Relaxed surfaces of LiBa24Sb6I29 (Cm)

Miller indices refer to the conventional cell with roughly a = 21.6 Å, b = 15.1 Å, c = 19.2 Å, beta = 108.8°. A slab's termination, or an adsorbate's site, needn't be the most stable one. Unless it was free, the lattice is the bulk crystal's, which may come from another functional.

A (201) slab (48 Ba, 58 I, 2 Li and 12 Sb atoms), relaxed in r2SCAN with the first 81 atoms held:
120
Lattice="15.2704 0 0 -7.6352 25.1451 0 0 0 36.398" pbc="T T F"
Ba -2.552 20.646 13.011
Ba 2.552 20.646 13.011
Ba 7.635 20.674 13.024
Ba 5.12 12.592 13.135
Ba 10.15 12.592 13.135
Ba 0 12.585 13.179
I -5.065 22.941 13.977
I 0 22.903 13.95
I 5.065 22.941 13.977
I -2.538 14.953 14.106
I 2.538 14.953 14.106
I 5 6.794 14.169
I 10.271 6.794 14.169
I 0 6.881 14.229
I 7.635 14.895 14.243
Ba 7.635 8.946 15.059
Ba -5.092 17.217 15.208
Ba 5.092 17.217 15.208
Ba -2.555 9.112 15.27
Ba 2.555 9.112 15.27
Ba 0 17.193 15.288
I 2.718 2.704 15.995
I 7.635 2.694 16.031
I 12.552 2.704 15.995
Sb -2.542 19.348 16.204
Sb 2.542 19.348 16.204
Sb 7.635 19.351 16.201
I 5.198 11.088 16.295
I 10.072 11.088 16.295
I 0 11.164 16.368
Ba 0 4.58 16.962
Ba 5.218 4.862 17.202
Ba 10.052 4.862 17.202
Ba -5.094 21.493 17.212
Ba 0 21.488 17.211
Ba 5.094 21.493 17.212
I 2.46 6.906 18.085
I 12.811 6.906 18.085
I -2.526 23.862 18.104
I 2.526 23.862 18.104
I 7.635 23.888 18.086
I 0 15.709 18.447
I 5.075 15.68 18.398
I 10.196 15.68 18.398
Li 7.635 8.328 18.861
Ba 2.59 1.094 19.065
Ba 7.635 1.101 19.124
Ba 12.681 1.094 19.065
Ba -2.559 17.998 19.397
Ba 2.559 17.998 19.397
Ba 7.635 17.961 19.36
Sb 0 3.151 20.104
I 7.635 11.061 20.075
I -2.544 11.242 20.092
I 2.544 11.242 20.092
Sb 5.088 3.179 20.227
Sb 10.182 3.179 20.227
I -5.117 20.058 20.376
I 0 20.071 20.403
I 5.117 20.058 20.376
Ba 0 13.331 21.119
Ba 5.084 13.303 21.106
Ba 10.187 13.303 21.106
Ba 2.515 5.248 21.23
Ba 12.755 5.248 21.23
Ba 7.635 5.242 21.274
I 7.635 15.56 22.045
I -2.57 15.598 22.073
I 2.57 15.598 22.073
I 5.097 7.609 22.201
I 10.173 7.609 22.201
I 0 7.551 22.339
I -5 24.595 22.264
I 5 24.595 22.264
I 0 24.683 22.324
Ba 0 1.603 23.154
Ba -2.544 9.873 23.303
Ba 2.544 9.873 23.303
Ba 5.08 1.768 23.365
Ba 10.19 1.768 23.365
Ba 7.635 9.849 23.384
I 0 10.291 7.902
I 4.957 10.253 7.895
I 10.313 10.253 7.895
Ba 7.635 12.06 9.088
Ba -2.441 12.267 9.262
Ba 2.441 12.267 9.262
I 2.581 6.217 9.979
I 12.69 6.217 9.979
I 5.146 14.299 10.055
I 10.125 14.299 10.055
Li 0 15.614 10.559
Ba 0 8.267 10.87
Ba 4.876 8.447 10.924
Ba 10.395 8.447 10.924
I 0 18.435 11.877
I -5.092 18.616 11.944
I 5.092 18.616 11.944
Sb 7.635 10.402 12.015
Sb -2.524 10.543 12.167
Sb 2.524 10.543 12.167
Sb 0 12.008 24.287
Sb 5.079 12.125 24.316
Sb 10.192 12.125 24.316
I 2.444 3.711 24.439
I 12.826 3.711 24.439
I 7.635 3.774 24.551
Ba 7.635 14.081 25.207
Ba -2.372 14.199 25.313
Ba 2.372 14.199 25.313
I 0 16.428 26.238
I 2.588 8.48 26.575
I 12.683 8.48 26.575
I 7.635 8.516 26.659
Ba 0 10.615 27.352
Ba 5.076 10.712 27.369
Ba 10.195 10.712 27.369
I -2.521 12.721 28.518
I 2.521 12.721 28.518
I 7.635 12.862 28.457
